Relaxed point defects in PtTe2Rb2 (Immm)

Each is one defect in a periodic cell, named by the atoms that it adds and removes. Nearby atoms may have rearranged, and its site needn't be the most stable one. Unless it was free, the lattice is the bulk crystal's, which may come from another functional.

One Te vacancy (Pt10Rb20Te19, charge +2), relaxed in r2SCAN+rVV10:
49
Lattice="5.3128 4.0399 9.9956 -10.6257 0 7.9965 -5.3128 -12.1196 1.9991" pbc="T T T"
Te -5.275 -5.851 3.98
Rb -2.115 -4.039 4.016
Te -5.292 -2.369 3.99
Pt -0.097 -0.22 4.024
Te -0.01 1.658 5.83
Rb -7.482 -7.985 6.034
Rb -3.122 -7.957 6.044
Pt -5.308 -4.113 5.995
Rb -7.434 -0.032 5.96
Rb -3.281 0.011 6.039
Te -0.1 -1.727 6.103
Rb -8.476 -4.082 7.943
Pt -10.62 -8.004 7.997
Te -5.341 -5.827 8.027
Te -5.338 -2.353 7.976
Pt -0.041 0.063 7.993
Rb -2.192 -4.136 8.064
Rb -13.769 -7.96 9.917
Te -0.014 -1.721 9.928
Te -10.645 -9.738 10.006
Rb -7.448 -8.093 10.038
Rb -3.269 -8.118 9.986
Te -10.608 -6.285 10.01
Pt -5.308 -4.069 10.002
Te -10.358 -1.735 9.987
Rb -3.198 0.033 9.978
Rb 3.182 0.012 10.002
Rb -7.352 0.095 9.968
Te -0.002 1.751 10.03
Te -0.025 -6.4 10.151
Rb -2.164 -3.936 11.946
Pt -10.632 -8.011 12.017
Te -5.239 -5.777 12.035
Rb -8.429 -4.088 12.02
Te -5.332 -2.29 11.956
Pt 0.023 -0.052 11.981
Rb -7.495 -0.102 13.939
Rb -3.141 -0.045 13.941
Te -10.61 -9.754 14.025
Rb -7.402 -8.058 14.019
Rb -3.078 -8.107 14.022
Te -10.569 -6.269 14.024
Pt -5.297 -3.997 13.991
Te -5.397 2.311 15.895
Pt -10.648 -8.019 16.01
Te -5.258 -5.728 16.007
Rb -8.443 -4.1 16.031
Te -5.328 -2.25 15.973
Pt -5.377 3.839 17.961

One Te vacancy (Pt10Rb20Te19, charge -2), loosely relaxed in r2SCAN+rVV10:
49
Lattice="5.3128 4.0399 9.9956 -10.6257 0 7.9965 -5.3128 -12.1196 1.9991" pbc="T T T"
Te -5.266 -5.871 4.029
Rb -2.11 -3.957 3.971
Te -5.304 -2.305 4.037
Pt -0.014 -0.096 4.105
Pt -5.314 -4.09 6.02
Rb -3.104 -0.054 5.973
Rb -7.522 -0.047 6.008
Rb -7.469 -8.059 6.066
Rb -3.129 -8.048 6.095
Te -0.014 -1.879 6.208
Te -5.326 -10.346 7.944
Pt -10.611 -8.103 7.987
Rb -2.158 -4.155 8.032
Rb -8.527 -3.918 7.995
Te -5.312 -2.298 7.992
Pt 0.003 0.077 7.984
Te -5.352 -5.812 8.05
Rb -13.769 -8.024 9.945
Te -10.61 -6.305 9.936
Te -10.634 -9.853 9.97
Rb -3.133 -8.181 10.041
Rb -7.461 -8.127 10.046
Pt -5.315 -4.026 10.006
Te -10.616 -1.664 10.016
Te 0.029 -1.726 9.99
Rb -3.157 0.02 9.959
Rb 3.19 0.112 9.977
Rb -7.653 0.177 9.989
Te -0.009 -6.328 10.079
Te -0.001 1.773 10.07
Pt -10.638 -8.08 11.939
Rb -2.143 -3.997 11.945
Te -5.293 -5.788 11.991
Rb -8.503 -3.961 11.978
Te -5.317 -2.254 11.972
Pt 0.015 -0.04 12.046
Te -10.617 -6.288 13.923
Rb -7.546 -0.094 13.931
Rb -3.128 -0.073 13.938
Te -10.628 -9.796 13.978
Rb -7.464 -8.082 14.032
Rb -2.969 -7.939 13.989
Pt -5.284 -4.025 13.978
Te -5.306 2.156 15.763
Pt -10.623 -7.999 16.005
Te -5.265 -5.812 15.977
Rb -8.462 -4.15 16.027
Te -5.316 -2.287 16.006
Pt -5.311 3.881 17.875

One Te vacancy (Pt10Rb20Te19, charge -1, atomic moments summing to 0.7 μB), loosely relaxed in r2SCAN+rVV10:
49
Lattice="5.3128 4.0399 9.9956 -10.6257 0 7.9965 -5.3128 -12.1196 1.9991" pbc="T T T"
Te -5.268 -5.846 4.019
Rb -2.108 -3.969 3.981
Te -5.313 -2.326 4.016
Pt -0.009 -0.074 4.071
Pt -5.314 -4.083 6.02
Rb -7.506 -0.04 6.011
Rb -3.115 -0.042 5.974
Rb -7.449 -8.066 6.06
Rb -3.151 -8.062 6.087
Te -0.01 -1.832 6.163
Te -5.336 -10.358 7.963
Pt -10.611 -8.096 7.973
Te -5.345 -5.802 8.041
Rb -2.148 -4.137 8.034
Rb -8.535 -3.936 7.991
Te -5.322 -2.314 7.993
Pt -0.001 0.052 8.004
Rb -13.786 -8.041 9.945
Te -10.617 -6.332 9.949
Te -10.636 -9.831 9.982
Rb -3.129 -8.167 10.038
Rb -7.458 -8.113 10.039
Pt -5.313 -4.038 10.006
Te -10.608 -1.674 10.013
Te 0.022 -1.733 9.977
Rb -3.169 0.008 9.96
Rb 3.205 0.107 9.974
Rb -7.656 0.165 9.998
Te -0.013 -6.331 10.066
Te -0.009 1.765 10.053
Rb -2.122 -4.003 11.943
Pt -10.637 -8.072 11.972
Te -5.286 -5.777 12.007
Rb -8.503 -3.977 11.982
Te -5.325 -2.272 11.973
Pt 0.007 -0.042 12.012
Rb -7.536 -0.08 13.94
Rb -3.134 -0.063 13.945
Te -10.621 -9.789 13.991
Rb -7.45 -8.076 14.029
Rb -2.965 -7.958 13.996
Te -10.613 -6.296 13.953
Pt -5.284 -4.02 13.988
Te -5.311 2.175 15.795
Pt -10.622 -8.023 15.995
Te -5.268 -5.798 15.971
Rb -8.473 -4.133 16.024
Te -5.312 -2.289 15.994
Pt -5.304 3.897 17.898

One Pt vacancy (Pt9Rb20Te20, charge -2), relaxed in r2SCAN+rVV10:
49
Lattice="5.3128 4.0399 9.9956 -10.6257 0 7.9965 -5.3128 -12.1196 1.9991" pbc="T T T"
Te -5.308 -5.753 4.007
Rb -2.148 -4.102 4.039
Te -5.323 -2.245 4.053
Pt -0.006 0.011 4.106
Te -5.303 -10.204 4.231
Pt -5.347 -4.024 6.019
Rb -7.649 0.021 6.01
Rb -3.174 0.023 5.977
Rb -7.466 -8.035 6.06
Rb -3.14 -8.029 6.083
Te -0.024 -1.734 6.075
Pt -10.641 -8.151 7.948
Te -5.346 -5.777 8.013
Rb -8.582 -3.955 7.983
Rb -2.197 -3.939 7.962
Te -5.389 -2.271 8.009
Te -5.324 -10.352 8.072
Pt 0.002 0.022 8.064
Te -0.036 -6.152 9.728
Te -10.678 -6.368 9.903
Te -10.647 -9.892 9.955
Rb -13.856 -8.189 10
Rb -7.483 -8.078 10.021
Rb -3.014 -8.087 9.997
Pt -5.313 -4.04 9.993
Rb -7.612 0.007 9.991
Rb -3.142 -0.001 9.965
Rb 3.231 0.109 9.988
Te 0.024 1.811 10.033
Te 0.053 -1.712 10.084
Te -10.589 -1.929 10.261
Pt -10.628 -8.101 11.923
Te -5.298 2.271 11.915
Te -5.233 -5.808 11.978
Rb -8.428 -4.141 12.028
Rb -2.045 -4.126 12.006
Te -5.279 -2.303 11.975
Pt 0.015 0.07 12.041
Te -10.601 -6.346 13.913
Rb -7.486 -0.051 13.905
Rb -3.16 -0.045 13.928
Rb -7.452 -8.102 14.011
Rb -2.975 -8.102 13.978
Pt -5.278 -4.056 13.969
Te -5.323 2.124 15.758
Pt -10.619 -8.092 15.881
Te -5.304 -5.835 15.935
Rb -8.477 -3.978 15.95
Te -5.317 -2.327 15.982

One Pt vacancy (Pt9Rb20Te20, charge -1, atomic moments summing to 0.7 μB), relaxed in r2SCAN+rVV10:
49
Lattice="5.3128 4.0399 9.9956 -10.6257 0 7.9965 -5.3128 -12.1196 1.9991" pbc="T T T"
Te -5.312 -5.759 3.978
Te -5.312 -2.272 4.009
Pt -0.014 0.024 3.96
Te -5.313 -10.187 4.139
Rb -2.145 -4.138 4.052
Rb -7.468 -8.025 6.038
Pt -5.337 -4.035 5.995
Te -0.036 -1.72 5.963
Rb -7.61 0.029 6.006
Rb -3.202 0.025 5.992
Rb -3.145 -8.016 6.053
Rb -2.184 -3.913 7.944
Te -5.321 -10.365 7.983
Pt -10.633 -8.126 8.002
Te -5.313 -5.778 8.005
Rb -8.526 -4.037 8.002
Te -5.392 -2.284 7.993
Pt -0.008 0.012 7.977
Te -0.026 -6.126 9.788
Te -10.635 -9.861 10.016
Rb -13.822 -8.106 9.976
Rb -7.46 -8.083 10
Rb -3.039 -8.078 9.988
Te -10.647 -6.363 9.98
Pt -5.313 -4.04 9.994
Te 0.02 -1.715 10.008
Rb -7.586 -0.002 10
Rb -3.164 0.002 9.988
Rb 3.197 0.026 10.012
Te 0.009 1.781 9.972
Te -10.598 -1.954 10.199
Pt -10.617 -8.091 12.011
Te -5.232 -5.796 11.996
Rb -8.441 -4.168 12.044
Rb -2.099 -4.043 11.986
Te -5.311 -2.303 11.983
Pt 0.007 0.046 11.987
Te -5.305 2.285 12.004
Rb -7.48 -0.064 13.935
Rb -3.156 -0.055 13.95
Rb -7.423 -8.104 13.997
Rb -3.015 -8.11 13.982
Te -10.589 -6.36 14.025
Pt -5.288 -4.046 13.994
Te -5.312 2.106 15.849
Rb -8.479 -3.942 15.935
Pt -10.61 -8.104 16.028
Te -5.312 -5.808 15.98
Te -5.312 -2.321 16.011

One interstitial Te atom (Pt10Rb20Te21, charge -2), relaxed in r2SCAN+rVV10:
51
Lattice="5.3128 4.0399 9.9956 -10.6257 0 7.9965 -5.3128 -12.1196 1.9991" pbc="T T T"
Te -5.266 -10.125 3.998
Te -5.444 -5.836 4.046
Te -5.487 -2.277 4.027
Pt 0.065 0.322 4.111
Rb -2.48 -4.041 4.631
Rb -3.131 0.069 5.904
Pt -5.459 -4.041 6.004
Te -0.024 -1.676 5.961
Rb -7.513 -8.172 6.089
Rb -3.134 -8.133 6.056
Pt -10.594 -8.42 7.848
Rb -8.432 -4.054 7.902
Rb -12.819 -12.01 7.969
Te -5.29 -5.804 7.966
Te -5.343 -2.252 7.96
Pt -0.125 0 8.011
Rb -2.177 -3.911 8.093
Te -5.248 -10.203 8.215
Rb 2.889 0.01 9.326
Te -0.001 -6.112 9.839
Rb -13.754 -7.983 9.948
Te -10.476 -6.836 9.943
Te -10.519 -10.048 9.982
Rb -3.086 -7.936 10.034
Te -11.161 -4.024 10.006
Pt -5.291 -4.046 9.961
Te -0.08 -1.772 10.03
Te -10.408 -1.23 10.013
Rb -7.303 0.166 10.004
Te -0.086 1.727 10.046
Rb -7.343 -8.134 10.076
Rb -3.191 -0.032 10.067
Pt 0.053 -7.755 11.923
Rb 2.224 3.865 11.935
Te -5.267 -5.816 11.97
Rb -2.17 -4.039 12.02
Te -5.318 -2.299 11.977
Pt -10.592 -8.366 12.06
Rb -8.405 -4.087 12.071
Pt -0.112 -0.018 12.053
Te -5.318 2.155 12.184
Rb -7.547 -8.183 13.934
Te -10.652 -6.407 13.894
Rb -7.496 -0.063 13.872
Pt -5.301 -4.08 13.962
Rb -3.254 -0.076 14.093
Te -5.324 -6.015 15.743
Rb -8.471 -4.081 15.872
Pt -10.62 -8.035 15.998
Te -5.346 -2.4 15.998
Te -5.299 2.423 16.074

One interstitial Te atom (Pt10Rb20Te21, charge -1, atomic moments summing to 0.7 μB), relaxed in r2SCAN+rVV10:
51
Lattice="5.3128 4.0399 9.9956 -10.6257 0 7.9965 -5.3128 -12.1196 1.9991" pbc="T T T"
Te -5.265 -10.15 4.006
Te -5.453 -5.825 4.041
Te -5.491 -2.29 4.013
Pt 0.047 0.259 4.075
Rb -2.489 -4.046 4.641
Rb -3.164 0.037 5.913
Pt -5.463 -4.04 6.009
Te -0.035 -1.677 5.957
Rb -7.509 0.08 5.977
Rb -7.52 -8.144 6.085
Rb -3.153 -8.118 6.06
Pt -10.601 -8.346 7.885
Rb -8.431 -4.057 7.89
Te -5.289 -5.798 7.979
Te -5.344 -2.266 7.978
Pt -0.135 -0.006 8.016
Rb -2.174 -3.927 8.107
Te -5.274 -10.257 8.163
Rb 2.883 0.004 9.309
Te -0.012 -6.144 9.864
Te -10.525 -10.017 9.968
Rb -13.719 -7.958 9.962
Rb -3.117 -7.958 10.018
Te -10.378 -6.78 9.965
Te -11.179 -4.015 10
Pt -5.288 -4.05 9.973
Te -0.079 -1.774 10.027
Te -10.327 -1.276 9.993
Rb -7.269 0.183 10.001
Te -0.083 1.718 10.047
Rb -7.299 -8.17 10.065
Rb -3.194 -0.032 10.063
Pt 0.029 -7.789 11.942
Pt -10.6 -8.337 12.039
Te -5.261 -5.814 11.977
Rb -2.163 -4.04 12.024
Te -5.312 -2.303 11.973
Pt -0.105 -0.028 12.039
Rb 2.24 3.868 11.954
Rb -8.401 -4.088 12.073
Te -5.314 2.19 12.165
Rb -7.529 -8.149 13.942
Te -10.66 -6.406 13.901
Rb -7.491 -0.06 13.852
Pt -5.309 -4.071 13.959
Rb -3.264 -0.07 14.075
Te -5.331 -5.954 15.799
Rb -8.5 -4.081 15.887
Pt -10.629 -8.031 15.997
Te -5.362 -2.393 15.997
Te -5.322 2.424 16.059

One interstitial Rb atom (Pt10Rb21Te20, charge +1), relaxed in r2SCAN+rVV10:
51
Lattice="5.3128 4.0399 9.9956 -10.6257 0 7.9965 -5.3128 -12.1196 1.9991" pbc="T T T"
Rb -2.582 -2.48 1.911
Te -5.064 -10.335 4.013
Te -5.412 -5.803 3.994
Te -5.371 -2.303 3.981
Pt 0.105 0.03 4
Rb -2.206 -4.46 4.517
Pt -5.345 -4.05 5.981
Te -0.042 -1.773 5.951
Rb -7.546 -0.03 6.027
Rb -3.245 -0.047 6.026
Rb -3.127 -8.136 6.083
Rb -7.404 -8.04 6.052
Te -5.44 -10.394 8.011
Pt -10.683 -7.946 7.986
Te -5.274 -5.788 7.974
Rb -8.467 -4.115 7.972
Te -5.326 -2.312 7.966
Pt -0.115 -0.058 7.967
Rb -2.155 -4.022 8.104
Pt -10.554 -0.003 8.059
Rb -13.869 -8.056 9.947
Rb -7.15 0.129 9.945
Te -0.126 1.697 9.948
Te -10.684 -9.687 9.973
Rb -3.269 -8.152 9.978
Rb -7.546 -8.018 9.982
Te -0.145 -6.397 10.033
Te -10.789 -6.213 10.012
Pt -5.322 -4.048 9.965
Te -0.128 -1.783 9.995
Te -10.024 -1.664 10.046
Rb -3.255 -0.016 9.962
Te -5.347 -5.825 11.919
Pt -10.663 -7.996 12.02
Rb -2.173 -4.02 12.012
Te -5.336 -2.355 11.993
Pt -0.135 -0.038 11.981
Te -5.206 2.326 11.979
Rb -8.486 -4.122 12.058
Rb -7.497 0.061 13.785
Rb -7.366 -8.063 14.002
Rb -3.037 -7.315 14.038
Pt -5.28 -4.136 13.964
Rb -3.23 0.063 13.99
Te -10.526 -6.393 14.136
Te -5.222 -2.322 15.849
Rb -8.502 -4.085 16.013
Pt -10.651 -8.174 16.073
Te -5.329 -5.748 16.091
Te -5.436 2.228 16.117
Rb -7.579 -0.496 17.413

One interstitial Pt atom (Pt11Rb20Te20, charge +2), relaxed in r2SCAN+rVV10:
51
Lattice="5.3128 4.0399 9.9956 -10.6257 0 7.9965 -5.3128 -12.1196 1.9991" pbc="T T T"
Te -5.357 -10.349 4.007
Pt -2.005 -6.309 3.955
Te -4.529 -5.68 4.022
Rb -2.053 -3.164 3.955
Te -5.354 -2.25 4.024
Pt 0.039 0.015 4.01
Rb -7.422 -8.071 5.998
Pt -5.143 -4.039 5.983
Rb -7.495 0.022 5.989
Rb -3.167 -0.01 6.02
Te 0.149 -1.688 6.074
Te -0.043 1.695 6.071
Rb -3.234 -8.408 6.201
Rb -2.165 -3.978 7.92
Pt -10.675 -8.072 8.015
Te -5.276 -5.781 7.975
Rb -8.502 -4.066 7.989
Te -5.387 -2.315 7.975
Pt 0.007 -0.005 8.083
Rb -13.885 -8.448 9.779
Te -0.147 -6.326 9.853
Te -10.476 -1.626 9.896
Te -10.565 -9.846 9.972
Rb -7.442 -8.031 9.983
Te -10.786 -6.364 10.019
Pt -5.344 -4.042 9.984
Rb -3.168 -0.096 9.957
Rb 3.168 0.022 10.021
Rb -7.39 0.056 10.006
Rb -3.254 -8.109 10.056
Te 0.054 -1.755 10.089
Te -0.099 1.727 10.071
Pt 0.016 -7.971 11.931
Pt -10.614 -8.16 11.984
Te -5.381 -5.759 12.004
Rb -2.147 -4.084 11.956
Rb -8.518 -3.977 11.974
Te -5.309 -2.303 11.985
Te -5.189 2.234 11.987
Pt 0.162 0.006 12.065
Rb -3.191 -8.029 13.945
Te -10.822 -6.394 13.934
Rb -7.451 -8.022 14.034
Pt -5.311 -4.027 14.002
Rb -3.012 -0.134 13.995
Rb -7.37 0.024 14.027
Pt -10.749 -8.113 15.927
Te -5.294 -5.763 16.01
Rb -8.479 -4.016 15.976
Te -5.298 -2.289 16.008
Te -5.294 2.345 15.985

One interstitial Pt atom (Pt11Rb20Te20, charge +1, atomic moments summing to 0.8 μB), relaxed in r2SCAN+rVV10:
51
Lattice="5.3128 4.0399 9.9956 -10.6257 0 7.9965 -5.3128 -12.1196 1.9991" pbc="T T T"
Te -5.337 -10.354 4.005
Pt -2.067 -6.296 3.981
Te -4.618 -5.704 4.019
Rb -2.081 -3.193 3.962
Te -5.366 -2.245 4.016
Pt 0.039 0.01 4.01
Rb -7.401 -8.055 5.986
Pt -5.167 -4.022 5.987
Rb -7.496 0.018 5.985
Rb -3.166 -0.019 6.025
Te 0.145 -1.699 6.066
Te -0.058 1.708 6.057
Rb -3.21 -8.397 6.202
Rb -2.162 -4 7.895
Pt -10.664 -8.068 8.013
Te -5.277 -5.781 7.975
Rb -8.499 -4.07 7.996
Te -5.39 -2.297 7.991
Pt 0.008 0 8.066
Rb -13.864 -8.426 9.793
Te -0.136 -6.332 9.862
Te -10.482 -1.641 9.91
Te -10.566 -9.856 9.965
Rb -3.241 -8.113 10.037
Rb -7.466 -8.028 9.99
Te -10.79 -6.359 10.036
Pt -5.337 -4.043 9.986
Rb -3.158 -0.072 9.964
Rb -7.39 0.055 10.011
Te -0.089 1.751 10.043
Te 0.056 -1.747 10.073
Rb 3.164 0.013 10.05
Pt 0.014 -7.988 11.939
Pt -10.616 -8.167 11.987
Te -5.341 -5.766 12.001
Rb -2.13 -4.056 11.959
Rb -8.519 -4.005 11.976
Te -5.313 -2.302 11.989
Pt 0.139 0.023 12.048
Te -5.189 2.224 11.994
Rb -3.178 -8.03 13.947
Te -10.784 -6.381 13.927
Rb -7.462 -8.019 14.02
Pt -5.299 -4.03 14.001
Rb -3.011 -0.132 13.992
Rb -7.381 0.034 14.032
Pt -10.712 -8.117 15.931
Te -5.283 -5.765 16.009
Rb -8.473 -4.024 15.98
Te -5.299 -2.286 16.004
Te -5.297 2.327 15.99

Te in place of one Rb atom (Pt10Rb19Te21, charge +1), relaxed in r2SCAN+rVV10:
50
Lattice="5.3128 4.0399 9.9956 -10.6257 0 7.9965 -5.3128 -12.1196 1.9991" pbc="T T T"
Te -3.13 -8.093 2.889
Te -5.242 -10.314 3.82
Te -5.177 -5.867 3.828
Pt 0.112 0.139 3.926
Rb -2.064 -4.03 4.038
Te -5.242 -2.374 3.97
Rb -7.378 -8.035 5.881
Pt -5.182 -4.18 5.927
Te -0.023 -1.609 5.917
Rb -7.506 -0.054 5.889
Rb -3.216 0.053 5.99
Rb -3.028 -8.068 6.33
Te -5.346 -10.267 7.938
Rb -2.1 -4.042 7.927
Te -5.355 -2.38 7.863
Pt -0.087 0.099 7.927
Pt -10.693 -8.095 7.985
Te -5.318 -5.818 8.012
Rb -8.538 -4.09 8.064
Te -0.049 -6.415 9.912
Te -0.041 -1.68 9.873
Rb -3.244 -0.049 9.894
Te -11.102 -9.777 9.964
Rb -7.675 -8.08 9.982
Te -11.047 -6.408 9.962
Pt -5.314 -4.016 9.954
Te -10.579 -1.706 10.003
Rb -7.415 -0.076 10.016
Rb 3.097 0.06 9.961
Te -0.119 1.775 9.973
Rb -3.206 -8.115 10.061
Rb -2.072 -4.03 11.835
Pt 0.018 -0.019 11.915
Te -5.184 2.244 11.93
Pt -10.681 -8.097 11.967
Te -5.29 -5.756 11.959
Te -5.272 -2.296 11.977
Rb -8.463 -4.009 12.122
Rb -7.365 -8.061 14.018
Rb -3.138 -8.074 13.962
Te -10.493 -6.374 13.987
Pt -5.249 -4.037 13.975
Rb -7.432 0.009 13.977
Rb -3.108 -0.031 13.973
Pt -10.58 -8.164 15.947
Te -5.212 -5.779 15.971
Te -5.254 -2.302 15.982
Te -5.346 2.245 15.973
Rb -8.418 -4.064 16.408
Pt -5.292 4.019 17.932

Te in place of one Rb atom (Pt10Rb19Te21, charge -1), loosely relaxed in r2SCAN+rVV10:
50
Lattice="5.3128 4.0399 9.9956 -10.6257 0 7.9965 -5.3128 -12.1196 1.9991" pbc="T T T"
Te -5.326 -5.686 4.001
Te -5.263 -2.233 3.954
Te -5.517 -10.545 4.09
Rb -2.13 -4.097 4.085
Pt -0.106 -0.151 4.058
Rb -3.02 -8.164 5.106
Rb -7.558 -0.317 5.784
Rb -7.376 -8.018 6.011
Pt -5.327 -3.935 5.981
Rb -3.181 0.015 5.985
Te 0.011 -1.821 6.119
Te -5.35 -10.409 7.939
Te -5.267 -5.705 7.95
Pt -10.399 -7.911 8.027
Rb -8.459 -4 7.999
Te -5.321 -2.207 8
Pt -0.057 0.026 8.006
Rb -2.153 -4.019 8.083
Te -13.405 -9.538 9.435
Rb -3.271 -8.149 9.8
Rb -7.566 0.026 9.94
Rb -7.334 -7.966 9.964
Pt -5.273 -3.979 9.978
Te -0.08 -1.694 10.019
Rb -3.212 0.067 9.988
Te -0.064 1.793 9.964
Te -10.53 -9.559 10.059
Te -0.206 -6.42 10.148
Te -10.44 -6.182 10.051
Te -10.689 -1.881 10.063
Rb 3.105 -0.121 10.075
Pt 5.1 3.894 10.063
Te -5.185 -5.718 11.973
Te -5.271 -2.25 11.982
Pt -0.036 0.066 11.981
Pt -10.397 -7.905 12.072
Rb -2.016 -3.99 12.097
Rb -8.401 -3.999 12.159
Rb -3.254 -8.133 13.926
Rb -7.498 0.009 13.926
Te -10.519 -9.736 14.018
Rb -7.357 -7.917 13.987
Pt -5.229 -3.987 13.998
Rb -3.161 0.054 13.965
Te -10.549 -6.259 14.165
Te -5.199 -5.685 16.048
Te -5.252 -2.213 15.955
Te -5.453 2.201 16.02
Pt -10.635 -8.082 16.085
Rb -8.429 -3.994 16.291

Te in place of one Rb atom (Pt10Rb19Te21, charge -3), relaxed in r2SCAN+rVV10:
50
Lattice="5.3128 4.0399 9.9956 -10.6257 0 7.9965 -5.3128 -12.1196 1.9991" pbc="T T T"
Te -3.847 -8.095 2.011
Te -5.309 -10.521 3.971
Te -5.29 -5.648 4.013
Rb -2.14 -4.142 3.99
Te -5.361 -2.169 4.02
Pt -0.078 -0.154 4.012
Rb -3.11 -8.132 5.551
Rb -7.415 -8.029 5.892
Pt -5.398 -3.886 6.01
Rb -3.117 -0.02 5.996
Rb -7.484 0.128 6.118
Te -0.003 -1.833 6.15
Te -5.335 -10.334 7.823
Te -5.285 -5.731 7.935
Pt -10.475 -8.046 7.984
Rb -8.437 -4.019 7.986
Pt -0.052 0.118 7.967
Rb -2.13 -4.059 8.08
Te -5.306 -2.177 8.1
Rb -3.206 -8.148 9.822
Rb -7.331 -8.072 9.919
Rb -7.498 0.096 9.918
Te -10.442 -9.775 9.971
Te -0.047 -6.495 9.966
Te -10.449 -6.324 9.998
Pt -5.298 -4.034 9.996
Te -10.646 -1.871 10.019
Te 0.048 -1.617 10.021
Rb -3.113 0.029 9.966
Te 0.013 1.838 9.966
Rb 3.178 -0.129 10.082
Te -5.277 2.178 11.88
Pt -10.486 -8.071 11.984
Te -5.276 -5.8 11.98
Rb -2.077 -4.038 11.978
Te -5.314 -2.297 11.994
Pt -0.032 0.134 12.008
Rb -8.498 -4.067 12.163
Rb -7.487 -8.058 13.995
Rb -3.158 -8.126 13.965
Pt -5.286 -4.05 13.985
Rb -7.532 0.009 13.957
Rb -3.182 0.041 13.955
Te -10.642 -6.383 14.061
Te -5.278 -2.273 15.95
Pt -10.731 -8.25 15.965
Te -5.246 -5.787 15.995
Te -5.357 2.161 15.979
Rb -8.436 -4.058 16.464
Pt -5.38 3.892 17.977

Te in place of one Rb atom (Pt10Rb19Te21, charge -2, atomic moments summing to 0.6 μB), relaxed in r2SCAN+rVV10:
50
Lattice="5.3128 4.0399 9.9956 -10.6257 0 7.9965 -5.3128 -12.1196 1.9991" pbc="T T T"
Pt -0.066 -0.144 0.029
Te -3.814 -8.097 1.984
Te -5.306 -5.69 3.916
Te -5.35 -10.551 4.033
Rb -2.133 -4.117 4.022
Te -5.343 -2.209 4.018
Pt -0.065 -0.174 4.017
Rb -3.121 -8.115 5.567
Rb -7.415 -8.031 5.895
Pt -5.314 -3.975 5.972
Rb -3.118 0.008 5.993
Rb -7.467 0.12 6.084
Te -0.005 -1.811 6.151
Te -5.307 -10.35 7.822
Te -5.249 -5.774 7.927
Pt -10.502 -8.055 7.992
Rb -8.429 -4.058 7.998
Te -5.299 -2.25 8.021
Pt -0.064 0.14 7.962
Rb -2.114 -4.07 8.088
Rb -3.182 -8.161 9.84
Rb -7.362 -8.069 9.9
Rb -7.485 0.08 9.928
Te -0.024 1.864 9.949
Te -10.498 -9.771 9.998
Te -10.497 -6.339 10.012
Pt -5.302 -4.05 9.971
Te -10.642 -1.895 10.026
Te -0.028 -1.584 9.963
Rb -3.178 0.062 9.971
Te -0.04 -6.444 10.069
Rb 3.157 -0.117 10.064
Pt -10.505 -8.067 12.016
Te -5.277 -5.795 11.972
Rb -2.102 -4.031 11.986
Te -5.331 -2.298 11.96
Pt -0.057 0.139 11.966
Te -5.277 2.243 11.968
Rb -8.501 -4.065 12.143
Rb -3.179 -8.145 13.964
Rb -7.452 -8.048 13.996
Pt -5.296 -4.037 13.973
Rb -7.501 -0.018 13.969
Rb -3.18 0.023 13.961
Te -10.599 -6.35 14.076
Pt -10.635 -8.166 16.015
Te -5.248 -5.773 15.981
Te -5.272 -2.28 15.961
Te -5.309 2.195 15.996
Rb -8.445 -4.033 16.409

Rb in place of one Te atom (Pt10Rb21Te19, charge +1), relaxed in r2SCAN+rVV10:
50
Lattice="5.3128 4.0399 9.9956 -10.6257 0 7.9965 -5.3128 -12.1196 1.9991" pbc="T T T"
Pt -0.022 -0.246 3.926
Rb -5.225 -9.662 3.963
Te -5.303 -5.942 3.962
Rb -2.136 -4.112 4.035
Te -5.328 -2.444 3.992
Pt -5.306 -4.191 5.996
Te -0.018 -1.801 6.048
Rb -7.441 -0.005 5.978
Rb -3.19 -0.014 5.988
Rb -7.599 -7.811 6.223
Rb -3.022 -7.816 6.248
Te -5.35 -10.358 7.727
Te -5.292 -2.378 7.922
Pt -0.029 0.08 7.864
Pt -10.622 -8.086 8.019
Rb -2.123 -4.144 8.009
Rb -8.483 -4.044 7.954
Pt -10.637 -0.312 8.048
Te -5.304 -5.811 8.104
Rb -13.657 -7.761 9.695
Te -0.017 -1.695 9.821
Te -10.518 -6.325 9.999
Pt -5.311 -4.009 10.02
Te -10.625 -1.95 10.016
Rb -7.481 -0.16 9.95
Rb -3.236 0.033 9.976
Rb 3.164 0.04 9.953
Te -0.042 1.704 9.995
Te -10.692 -9.805 10.051
Rb -7.414 -8.176 10.053
Rb -3.177 -8.187 10.058
Te -0.011 -6.367 10.261
Rb -2.259 -3.764 11.733
Pt -0.01 -0.114 11.944
Pt -10.615 -8.043 12.033
Te -5.215 -5.754 12.033
Rb -8.427 -4.086 12.029
Te -5.385 -2.25 12.011
Rb 2.158 3.884 12.042
Rb -7.398 -8.089 14.02
Te -10.526 -6.28 14.025
Pt -5.293 -4.004 14.015
Rb -3.182 -0.07 13.969
Rb -7.527 -0.021 13.953
Te -10.651 -9.739 14.063
Te -5.294 2.231 15.892
Te -5.25 -5.776 15.993
Rb -8.485 -4.154 16.002
Te -5.429 -2.278 16.021
Pt -10.599 -7.998 16.083
